Relaxed structures: Nb3Au on amorphous ZrO2

The learned potential PET-MAD made the oxide and the electrode by melting and quenching. DFT then relaxed the atoms toward forces of 0.1 eV/Å.

A periodic stack of oxide and electrode (Au17Nb51O84Zr42), relaxed in r2SCAN:
194
Lattice="10.5 0 0 0 10.5 0 0 0 26.0216" pbc="T T T"
O 6.357 5.021 0.088
Zr 4.462 5.887 0.105
Zr 0.849 5.813 0.228
Zr 9.096 9.005 0.718
Zr 9.851 1.951 0.796
O 7.835 7.227 0.931
O 0.218 3.997 0.971
Zr 6.499 0.695 1.069
O 4.959 2.316 1.138
O 0.029 0.017 1.237
O 2.952 10.204 1.224
O 0.035 7.508 1.265
O 7.765 2.468 1.421
O 4.613 7.561 1.487
O 2.358 2.408 1.882
Zr 6.488 3.992 1.864
O 7.441 9.481 1.933
O 4.554 5.095 1.986
O 1.799 5.773 2.17
Zr 6.691 7.61 2.506
Zr 1.608 10.158 2.659
O 5.468 0.487 2.908
O 10.236 2.181 2.86
Zr 1.071 3.836 2.901
O 7.221 5.544 2.952
O 2.315 8.21 3.082
Zr 4.017 2.128 3.154
Zr 3.585 6.452 3.225
Zr 0.519 7.239 3.372
O 5.71 3.249 3.567
O 10.111 5.385 3.592
O 10.423 9.261 3.561
O 2.936 3.866 3.836
O 2.599 0.768 4.035
O 8.19 7.633 3.99
O 5.218 7.303 4.1
O 8.254 0.496 4.196
Zr 8.401 5.682 4.649
O 8.071 3.583 4.742
Zr 6.303 0.364 4.752
Zr 9.454 2.109 4.801
O 2.171 6.244 4.902
O 0.655 3.345 4.952
O 4.724 1.736 5.205
Zr 9.224 9.324 5.31
O 10.42 7.557 5.437
Zr 6.101 3.51 5.654
O 4.391 4.634 5.749
Zr 2.393 4.129 5.833
O 7.22 9.155 5.788
O 4.872 9.689 5.814
O 6.723 5.633 6.009
O 1.951 9.405 5.966
Zr 3.226 0.455 6.141
Zr 5.77 7.593 6.139
O 9.776 0.637 6.216
O 6.921 1.539 6.549
Zr 1.825 7.594 6.527
O 2.57 2.326 6.767
O 3.901 7.267 6.987
Au 9.865 3.857 7.133
Nb 6.304 10.146 7.541
Au 9.583 6.595 7.56
O 2.669 4.928 7.743
Nb 4.818 5.293 7.722
Nb 8.662 1.236 8.035
Nb 5.798 2.39 8.377
Nb 7.804 4.675 8.654
Au 8.888 8.987 8.735
Nb 3.119 2.968 8.752
Au 3.927 0.149 8.912
Au 0.931 0.753 8.971
Nb 4.188 7.857 9.05
Au 1.29 8.054 9.18
Nb 6.68 7.262 9.505
Nb 2.006 5.259 9.742
Nb 10.044 3.372 9.876
Nb 6.666 10.262 10.094
Nb 5.214 4.766 10.307
Nb 9.754 6.52 10.29
Nb 7.488 2.537 10.509
Nb 9.444 0.28 10.883
Nb 4.686 1.867 10.969
Au 2.381 9.79 11.079
Nb 1.521 2.206 11.275
Nb 8.049 5.157 11.62
Nb 2.625 6.92 11.695
Nb 7.819 8.341 11.685
Nb 4.927 9.156 11.979
Nb 3.381 4.045 12.224
Nb 0.439 4.849 12.251
Au 0.231 8.313 12.258
Nb 5.553 6.563 12.364
Nb 6.566 0.915 12.709
Nb 9.334 2.403 12.736
Nb 6.248 3.705 12.893
Au 3.413 0.924 13.214
Au 0.735 0.337 13.272
Nb 8.522 9.953 13.692
Nb 8.814 6.991 13.769
Nb 3.109 8.577 13.942
Nb 1.411 3.118 14.292
Au 1.149 6.362 14.377
Nb 3.765 5.501 14.465
Nb 6.148 8.002 14.54
Nb 9.268 4.229 14.765
Nb 4.426 2.674 15.02
Nb 6.678 5.229 15.039
Nb 5.364 10.393 15.065
Nb 7.152 2.166 15.221
Au 9.787 1.222 15.471
Nb 0.559 8.901 15.491
Nb 2.067 0.812 15.814
Nb 8.459 9.215 16.143
Nb 3.906 7.284 16.316
Nb 9.608 6.45 16.4
Au 1.9 5.041 16.746
Au 6.863 6.861 17.172
Nb 4.868 4.519 17.251
Nb 10.216 3.044 17.419
Nb 7.877 4.135 17.46
Nb 5.061 1.59 17.624
Au 6.032 9.444 17.588
Au 3.267 9.704 17.568
Nb 2.605 2.569 17.705
Nb 7.998 1.175 17.92
Nb 0.257 10.359 17.884
Au 1.386 7.617 18.005
O 6.155 3.189 18.505
Nb 8.58 8.528 18.754
Zr 10.222 5.59 19.227
O 4.538 5.226 19.303
O 8.135 4.973 19.43
O 10.364 3.334 19.483
O 4.941 1.129 19.659
O 2.601 2.22 19.79
Zr 6.419 6.214 19.802
O 1.053 10.483 19.848
O 7.773 1.399 19.977
O 9.465 7.202 20.119
O 6.938 8.2 20.075
Zr 4.701 3.168 20.228
Zr 3.144 0.066 20.317
Zr 3.088 6.556 20.303
O 1.445 5.348 20.426
Zr 0.398 8.696 20.528
Zr 6.664 10.237 20.511
Zr 8.3 3.288 20.595
O 8.902 9.54 20.838
Zr 1.31 3.403 20.993
O 4.968 6.998 21.036
O 6.372 4.271 21.16
O 2.364 8.44 21.188
O 3.29 4.02 21.543
O 4.834 9.931 21.492
O 9.804 4.325 21.659
O 5.311 2.101 21.972
O 2.672 0.725 22.287
O 0.04 8.005 22.544
O 8.026 2.635 22.559
O 3.069 6.415 22.572
Zr 8.627 8.786 22.748
O 7.108 10.281 22.776
O 1.175 3.119 23.032
Zr 5.056 7.283 23.041
O 7.169 7.364 22.992
Zr 4.72 0.625 23.248
O 9.883 0.178 23.344
Zr 6.08 3.575 23.278
Zr 2.84 4.502 23.526
Zr 1.812 7.731 23.491
Zr 9.695 4.3 23.714
O 3.88 8.796 23.684
O 7.685 4.847 23.751
O 4.877 5.268 23.794
Zr 1.323 0.689 23.875
Zr 8.187 1.194 23.965
O 3.997 2.87 24.064
O 1.07 5.628 24.052
O 6.284 1.828 24.438
O 1.491 9.341 24.637
O 3.377 0.583 24.83
O 8.729 8.42 24.84
O 9.335 2.692 24.88
Zr 7.577 6.526 25.023
O 5.562 7.352 25.104
O 9.485 5.71 25.283
O 1.198 1.809 25.54
O 2.709 7.109 25.507
O 2.851 4.45 25.727
Zr 3.765 9.065 25.837
O 5.522 10.057 25.835
O 8.371 0.452 25.964
Zr 3.166 2.305 26.001

A periodic stack of oxide and electrode (Au17Nb51O84Zr42), relaxed in r2SCAN:
194
Lattice="10.5 0 0 0 10.5 0 0 0 26.3505" pbc="T T T"
Zr 6.916 1.08 0.028
O 7.952 9.761 0.049
Zr 2.17 2.969 0.413
O 3.004 0.986 0.579
Zr 9.512 3.074 0.613
Zr 6.935 5.662 0.561
O 0.721 4.484 0.89
Zr 9.272 8.72 1.2
O 0.22 7.043 1.348
O 2.98 6.148 1.428
O 8.704 4.864 1.553
O 0.431 2.055 1.664
O 7.948 2.377 1.763
Zr 2.095 8.182 1.778
O 5.899 0.953 1.92
O 0.628 9.545 1.937
O 3.55 3.053 2.062
O 6.011 4.737 2.174
O 8.856 10.412 2.328
O 8.191 7.588 2.437
O 3.604 9.465 2.353
Zr 3.945 1.059 2.53
Zr 0.166 5.447 2.804
Zr 3.922 4.917 2.852
Zr 0.145 0.717 3.221
Zr 7.575 3.864 3.237
Zr 7.358 0.513 3.49
O 6.163 9.215 3.486
O 2.159 1.11 3.646
O 2.424 7.555 3.639
O 1.871 4.801 3.718
O 4.886 6.628 3.711
O 9.473 4.319 3.97
O 6.595 2.359 4.228
Zr 7.366 7.762 4.243
Zr 4.314 8.606 4.16
O 9.098 1.496 4.4
O 10.353 6.875 4.369
O 4.468 0.471 4.555
O 4.247 4.013 4.619
O 7.302 5.547 4.608
O 8.242 9.533 4.786
O 0.591 10.046 4.948
Zr 1.719 7.012 5.497
Zr 2.473 0.486 5.61
Zr 5.342 5.616 5.628
Zr 2.216 3.8 5.709
O 3.025 8.94 5.698
O 0.882 2.235 5.787
Zr 9.23 5.541 5.819
O 5.79 7.694 5.779
Zr 5.488 2.047 6.021
O 3.265 5.794 6.122
Zr 9.739 9.08 6.117
O 0.729 5.235 6.16
O 8.4 7.432 6.192
O 3.403 2.187 6.272
Zr 9.379 1.937 6.522
O 5.897 3.927 6.67
O 7.339 1.522 6.806
O 8.897 3.835 6.82
O 0.785 8.063 6.954
O 9.683 0.041 7.41
Au 5.119 9.911 7.605
Nb 6.753 7.381 7.659
Nb 3.561 5.814 8.246
Nb 6.154 4.893 8.457
Nb 2.238 8.237 8.491
Au 1.394 3.882 8.765
Nb 8.882 4.75 8.759
Nb 6.775 1.481 8.908
Au 4.144 2.857 8.904
Au 1.763 0.876 9.021
Nb 9.866 9.957 9.458
Au 9.619 2.218 9.589
Au 7.165 9.277 9.592
Au 10.105 7.16 9.806
Nb 4.744 7.611 9.881
Nb 4.125 10.407 9.977
Nb 2.052 6.038 10.404
Nb 7.545 6.628 10.419
Nb 7.539 3.733 10.815
Nb 1.612 8.993 10.868
Nb 2.459 2.862 11.127
Nb 5.337 2.01 11.34
Nb 4.599 4.882 11.298
Nb 7.914 0.821 11.455
Nb 0.038 4.151 11.556
Nb 0.333 0.799 11.74
Nb 5.859 9.468 12.04
Nb 8.855 8.711 12.206
Nb 3.43 7.595 12.443
Au 3.236 0.387 12.605
Nb 0.475 6.885 12.624
Nb 6.19 6.697 12.657
Nb 8.628 5.656 12.963
Au 9.09 2.621 13.24
Nb 2.301 4.872 13.179
Nb 6.673 3.772 13.56
Nb 4.109 2.892 13.7
Nb 1.3 9.397 13.843
Nb 1.302 2.075 13.937
Au 6.184 0.865 14.054
Nb 9.093 10.474 14.123
Nb 4.416 8.98 14.53
Nb 4.654 5.763 14.669
Nb 7.177 8.194 14.745
Nb 10.376 4.678 14.822
Nb 1.982 6.911 15.199
Nb 9.819 7.571 15.228
Nb 3.392 1.04 15.584
Nb 7.719 5.518 15.831
Nb 8.371 1.79 15.915
Nb 2.754 4.054 15.947
Nb 5.852 3.135 16.094
Nb 0.487 10.363 16.321
Nb 5.719 0.025 16.669
Au 0.544 2.621 16.672
Nb 5.609 7.516 16.819
Nb 3.133 9.012 16.844
Nb 8.332 9.39 17.05
Nb 0.505 5.501 17.554
Au 3.334 6.237 17.612
Nb 8.49 3.756 17.764
Nb 0.733 8.175 17.886
Au 3.948 2.529 18.022
Au 5.858 5.103 18.076
Nb 8.491 6.809 18.079
O 5.016 9.135 18.112
Au 9.586 1.004 18.441
Au 2.12 0.602 18.473
Au 6.744 1.525 18.57
O 7.633 8.712 19.053
O 1.155 4.926 19.404
O 8.419 3.541 19.843
O 1.005 8.397 20.127
Zr 9.374 8.745 20.146
Zr 5.735 9.129 20.083
O 5.451 3.838 20.187
Zr 2.215 6.632 20.221
Zr 9.886 4.903 20.405
O 8.72 6.596 20.43
O 3.777 8.045 20.571
O 9.485 0.144 20.739
Zr 3.78 3.128 20.942
Zr 2.43 9.895 20.933
O 2.375 1.506 21.348
O 3.203 5.085 21.253
O 6.243 7.56 21.332
Zr 6.99 3.416 21.364
O 4.389 10.236 21.388
O 6.825 10.344 21.487
O 0.679 6.074 21.697
O 5.268 2.344 22.246
O 8.693 4.534 22.214
O 9.195 8.527 22.327
Zr 8.64 0.121 22.534
Zr 7.968 6.517 22.489
Zr 4.648 7.364 22.631
O 1.332 9.845 22.644
O 7.865 2.083 22.701
O 0.635 3.548 22.71
O 6.279 4.762 22.742
O 2.502 7.346 22.682
Zr 5.48 0.425 23.019
Zr 2.05 5.1 23.011
O 3.16 3.344 23.164
Zr 1.666 1.624 23.253
Zr 0.547 7.981 23.337
O 10.15 1.195 23.403
Zr 9.381 3.089 23.717
O 9.549 6.51 23.782
O 6.633 7.185 23.794
O 4.134 5.778 23.891
O 4.735 8.927 23.927
O 3.358 0.686 23.996
O 7.155 10.143 24.021
Zr 5.114 3.735 24.149
O 1.565 6.018 24.833
O 5.692 1.837 24.869
O 1.084 2.499 25.184
O 0.13 8.317 25.242
O 9.385 4.402 25.291
Zr 6.667 8.519 25.289
O 8.565 1.993 25.53
O 6.433 4.401 25.577
Zr 3.606 10.065 25.613
O 3.586 4.165 25.821
Zr 10.212 6.201 25.755
Zr 3.533 6.272 25.835
O 8.249 7.156 26.176
O 2.83 8.266 26.152
O 5.455 9.974 26.181
O 5.455 7.002 26.331

A periodic stack of oxide and electrode (Au17Nb51O84Zr42), relaxed in r2SCAN:
194
Lattice="10.5 0 0 0 10.5 0 0 0 26.2362" pbc="T T T"
Zr 4.232 0.816 0.145
O 2.631 2.334 0.149
Zr 7.458 2.461 0.121
O 9.361 3.373 0.159
O 5.261 5.648 0.237
Zr 7.024 9.376 0.236
Zr 3.47 4.315 0.343
O 5.29 2.614 0.418
O 1.114 8.465 0.458
O 0.43 0.962 0.607
O 8.156 0.665 0.733
O 9.035 8.896 0.839
O 8.093 5.694 0.971
O 2.716 6.125 1.22
O 2.879 10.399 1.322
O 5.7 0.019 1.371
O 10.491 6.034 1.64
O 6.687 7.923 1.713
O 1.204 3.622 1.766
O 7.381 3.242 1.994
Zr 4.807 6.634 1.983
Zr 9.381 4.198 2.1
Zr 1.865 1.666 2.236
O 3.972 8.381 2.232
Zr 9.454 0.088 2.303
Zr 8.578 7.266 2.345
Zr 1.881 8.749 2.331
O 3.996 4.432 2.391
O 3.892 1.682 2.606
O 0.897 0.002 2.93
O 9.745 2.141 2.901
Zr 5.531 2.944 2.866
Zr 1.843 5.194 3.059
O 10.108 8.491 3.145
Zr 4.694 10.216 3.123
O 8.298 5.471 3.332
O 1.955 7.144 3.674
O 6.035 1.162 3.827
O 5.416 6.412 3.831
O 0.019 4.537 3.978
O 8.43 10.308 3.978
O 3.002 9.89 4.138
O 1.746 2.212 4.332
O 5.683 3.799 4.551
O 8.118 7.569 4.614
O 5.714 9.245 4.729
Zr 10.227 2.546 4.899
O 2.509 5.033 5.061
Zr 8.906 5.588 5.235
Zr 9.721 8.914 5.24
Zr 6.961 0.171 5.394
Zr 5.987 7.312 5.408
Zr 1.962 0.359 5.538
O 10.419 0.6 5.497
O 8.478 3.537 5.459
O 10.444 6.817 5.797
Zr 2.2 6.968 5.83
O 1.267 8.931 6.022
Zr 6.521 3.593 6.311
O 7.073 5.768 6.31
O 4.121 7.475 6.255
O 8.322 9.616 6.543
O 6.474 1.646 6.551
O 0.559 3.426 6.59
Zr 2.681 3.651 6.59
O 3.134 1.603 6.672
O 4.647 4.21 6.988
Nb 10.165 6.726 7.91
Nb 1.485 9.049 8.16
Nb 4.02 7.84 8.319
Nb 3.166 0.552 8.439
Nb 10.287 4.168 8.351
Nb 8.798 8.742 8.39
Nb 7.064 6.428 8.493
Au 0.609 1.383 8.812
Nb 4.754 4.978 8.833
Au 6.075 9.493 8.764
Au 7.59 3.679 8.936
Nb 2.049 6.048 8.93
Au 8.377 0.962 8.975
Au 5.283 2.045 9.228
Nb 2.447 3.478 9.736
Au 0.252 7.756 10.529
Nb 8.809 5.972 10.6
Nb 2.717 8.816 10.827
Nb 9.359 2.841 10.935
Nb 5.764 7.405 11.037
Nb 7.899 8.96 11.039
Nb 10.208 10.456 10.969
Nb 4.793 10.277 11.135
Nb 6.696 4.733 11.217
Nb 6.984 1.337 11.316
Nb 2.197 1.412 11.251
Nb 3.456 6.037 11.306
Nb 0.797 4.686 11.487
Nb 4.621 3.157 11.647
Au 0.39 2.217 13.229
Nb 1.297 6.827 13.174
Nb 7.675 6.836 13.24
Au 9.885 8.815 13.157
Nb 2.001 10.27 13.233
Nb 8.525 0.852 13.259
Nb 2.762 3.814 13.307
Nb 9.214 4.488 13.308
Nb 3.898 8.153 13.26
Au 6.345 9.465 13.393
Nb 4.547 1.188 13.507
Au 5.165 5.481 13.503
Nb 6.88 3.246 13.646
Nb 0.896 4.494 15.09
Au 9.83 6.794 15.175
Nb 1.612 8.555 15.34
Nb 10.202 0.159 15.365
Nb 2.044 1.635 15.376
Nb 3.156 6.043 15.358
Nb 4.743 3.027 15.451
Nb 5.674 7.476 15.545
Nb 7.987 8.848 15.514
Nb 6.771 1.115 15.711
Nb 9.147 2.732 15.661
Nb 7.368 5.331 15.657
Nb 4.315 10.052 15.679
Au 2.57 3.903 17.173
Au 4.994 5.264 17.284
Nb 1.318 6.682 17.406
Au 9.441 5.101 17.508
Nb 3.826 1.459 17.63
Au 7.149 3.19 17.568
Au 3.785 7.986 17.579
Nb 1.792 10.169 17.617
Au 8.806 0.453 17.689
Nb 0.412 2.327 17.688
Nb 9.507 8.202 17.778
Nb 6.467 9.445 17.84
Nb 7.07 6.935 18.163
O 1.506 6.063 19.302
O 4.35 1.222 19.573
O 10.453 2.507 19.656
O 1.854 10.014 19.719
O 9.91 8.827 19.792
O 6.047 9.638 19.837
O 4.203 4.337 19.905
Zr 3.902 9.624 19.916
O 6.973 3.528 19.98
Zr 0.021 0.317 20.063
Zr 3.204 5.936 20.386
Zr 0.004 6.91 20.423
O 6.803 6.59 20.476
Zr 5.21 2.785 20.649
Zr 7.846 8.894 20.555
O 4.269 7.712 20.705
O 9.625 5.082 20.907
Zr 7.638 4.827 21.318
O 8.788 0.102 21.41
Zr 0.182 3.345 21.469
O 1.676 4.771 21.592
O 1.55 7.662 21.589
O 0.873 1.312 21.682
O 9.051 7.615 21.798
O 3.5 10.21 22.071
O 3.749 2.75 22.249
O 6.134 1.306 22.269
O 6.031 3.984 22.261
Zr 5.527 7.076 22.264
O 8.864 2.994 22.359
O 3.955 5.775 22.353
O 6.702 8.857 22.46
Zr 2.467 1.323 22.913
Zr 8.357 1.147 23.094
O 7.187 6.143 23.175
Zr 2.209 8.411 23.277
Zr 5.266 10.111 23.347
Zr 2.534 4.805 23.477
O 4.291 8.241 23.455
O 1.328 3.023 23.594
Zr 8.645 7.766 23.733
Zr 5.494 2.843 23.796
O 1.724 10.28 24.208
O 4.124 1.235 24.29
O 2.163 6.664 24.312
O 0.193 8.235 24.264
O 8.598 9.766 24.369
O 9.941 1.39 24.471
O 6.884 1.361 24.597
O 4.059 4.117 24.61
O 6.976 3.875 24.89
O 9.352 6.225 24.948
O 7.069 7.774 25.159
O 5.3 9.793 25.325
Zr 10.433 9.994 25.374
O 1.54 4.647 25.534
Zr 7.134 5.777 25.533
Zr 0.606 2.709 25.638
Zr 0.66 6.61 25.881

A periodic stack of oxide and electrode (Au17Nb51O84Zr42), relaxed in r2SCAN:
194
Lattice="10.5 0 0 0 10.5 0 0 0 26.3512" pbc="T T T"
O 5.981 3.899 0.141
Zr 0.45 7.213 0.086
Zr 7.167 8.648 0.146
O 8.622 2.883 0.169
Zr 7.736 5.296 0.211
Zr 6.629 1.778 0.293
O 8.032 10.475 0.318
Zr 3.86 9.98 0.518
Zr 4.108 5.114 0.598
O 2.283 5.998 0.856
O 10.356 1.008 1.329
O 0.417 3.607 1.312
O 8.15 7.193 1.267
O 2.522 0.796 1.547
O 10.46 8.869 1.533
O 5.032 1.118 1.63
O 5.59 8.969 1.618
O 3.201 3.7 1.672
O 0.044 6.336 1.992
O 2.944 8.83 2.013
O 7.899 4.476 2.108
O 5.166 6.06 2.059
Zr 9.244 2.633 2.246
O 7.422 1.693 2.25
Zr 1.456 4.947 2.49
Zr 0.978 10.328 2.624
Zr 3.533 2.064 2.883
Zr 9.284 7.649 3.048
Zr 6.407 0.012 3.069
Zr 4.176 7.693 3.103
O 8.141 9.436 3.231
Zr 6.484 5.019 3.449
O 2.792 6.12 3.561
O 10.07 1.157 3.718
O 5.004 3.574 3.817
O 10.141 3.742 3.809
O 7.758 6.534 4.062
O 2.17 0.915 4.171
O 4.826 1.018 4.185
O 2.296 3.533 4.164
O 5.415 8.95 4.248
O 0.103 9.065 4.253
O 10.351 6.528 4.64
O 2.882 8.484 4.712
O 5.16 6.249 4.783
O 7.256 0.876 4.853
O 7.418 3.862 4.907
Zr 0.716 2.312 5.002
Zr 8.951 10.342 5.115
Zr 3.557 4.919 5.183
Zr 9.134 5.052 5.411
Zr 5.885 2.448 5.535
Zr 3.969 10.054 5.515
Zr 1.267 7.663 5.586
Zr 6.485 7.51 5.908
O 7.981 8.771 5.86
O 9.892 1.268 6.321
O 0.236 3.902 6.273
O 2.172 5.909 6.308
O 4.685 3.846 6.395
O 7.832 6.092 6.591
O 4.632 1.124 6.681
O 4.96 8.709 6.721
Nb 9.394 2.965 7.671
Au 1.841 9.854 7.651
Nb 1.064 5.005 7.989
Au 7.034 1.729 8.227
Au 0.147 7.757 8.199
Au 7.965 8.726 8.295
Nb 8.638 5.815 8.405
Au 1.561 2.153 8.526
Nb 3.983 0.929 8.56
Nb 4.33 8.772 8.617
Nb 9.911 0.314 8.825
Au 4.12 3.889 8.751
Au 5.978 6.484 8.996
Nb 7.121 4.041 9.613
Au 3.175 6.533 9.63
Nb 6.343 10.129 9.828
Nb 10.003 3.604 10.051
Nb 0.655 6.143 10.496
Nb 1.387 9.019 10.584
Nb 5.424 2.239 10.689
Nb 9.141 8.966 10.753
Nb 8.508 1.638 10.88
Nb 2.438 3.311 10.968
Nb 0.878 1.061 11.245
Au 8.201 5.928 11.332
Nb 5.956 7.985 11.277
Nb 4.507 4.902 11.448
Nb 3.847 10.245 11.379
Nb 3.118 7.522 12.374
Nb 6.856 0.287 12.544
Nb 6.928 3.461 12.643
Nb 10.288 4.127 12.583
Nb 0.068 7.258 12.747
Nb 4.119 1.897 13.079
Nb 9.94 10.2 13.187
Au 7.882 8.217 13.282
Nb 2.518 4.964 13.392
Nb 5.807 6.154 13.353
Au 1.407 2.186 13.745
Nb 1.996 9.443 13.844
Nb 5.09 9.207 13.934
Nb 8.799 2.07 14.087
Nb 8.65 5.576 14.209
Nb 4.676 4.003 14.784
Nb 6.203 1.48 15.066
Nb 1.125 6.509 15.155
Nb 3.785 6.957 15.34
Nb 9.753 8.3 15.535
Nb 7.868 10.05 15.511
Nb 3.544 0.964 15.626
Nb 6.798 7.21 15.658
Nb 0.363 0.809 15.806
Nb 10.038 3.86 15.781
Nb 7.157 3.999 15.789
Nb 2.347 3.449 16.264
Au 1.895 9.06 16.619
Nb 4.857 9.073 16.701
Au 5.32 5.562 17.333
Au 4.967 2.735 17.389
Nb 8.546 5.823 17.373
Nb 8.271 1.774 17.592
Au 0.843 5.423 17.832
Nb 5.942 0.277 17.994
Nb 2.455 0.956 18.048
Au 3.087 6.959 18.008
Au 7.819 8.536 18.01
Nb 9.995 10.1 18.012
Nb 0.369 2.612 18.093
O 7.906 5.457 19.232
O 7.749 2.199 19.633
O 0.576 9.811 19.837
O 5.796 0.016 20.073
O 3.025 1.166 20.086
O 0.305 3.06 20.099
Zr 7.845 0.121 20.389
Zr 7.147 3.903 20.398
O 5.092 4.274 20.485
O 10.399 6.877 20.471
Zr 8.18 7.039 20.625
O 6.164 7.15 20.603
O 3.189 8.089 20.556
Zr 0.533 4.942 20.733
Zr 0.85 1.179 20.81
Zr 4.451 6.32 21.074
Zr 1.133 8.383 21.075
Zr 4.058 9.968 21.076
Zr 3.652 2.912 21.184
O 2.586 4.952 21.208
O 8.703 8.956 21.242
O 8.834 4.856 21.425
O 9.439 1.112 21.518
O 2.168 9.99 22.099
O 1.86 2.33 22.229
O 6.901 3.179 22.324
O 4.417 1.264 22.353
O 7.193 0.169 22.522
O 0.551 5.361 22.777
O 5.495 5.79 22.765
O 8.255 7.018 22.805
O 4.78 9.113 22.787
O 3.287 7.081 22.929
O 0.341 8.512 22.965
Zr 8.393 1.859 23.132
O 3.813 3.689 23.065
Zr 8.713 8.989 23.339
Zr 9.088 5.317 23.482
Zr 2.426 5.32 23.586
O 9.61 3.289 23.834
Zr 5.527 0.229 23.88
Zr 2.684 1.989 24.15
Zr 5.66 3.811 24.119
Zr 2.317 8.744 24.057
O 9.25 0.291 24.207
Zr 5.263 7.279 24.173
O 6.8 8.823 24.372
O 6.872 1.903 24.547
O 7.432 4.795 24.533
O 3.279 0.07 24.713
O 1.582 6.824 24.797
O 1.895 3.829 24.934
O 4.251 5.393 24.938
O 4.497 2.305 25.032
O 0.889 1.46 25.202
O 3.964 8.263 25.415
O 9.267 8.377 25.413
O 9.709 5.499 25.64
Zr 0.079 3.235 25.707
O 1.291 9.163 25.78
O 6.366 6.751 25.861
O 5.659 10.481 25.892
Zr 10.069 10.341 26.042
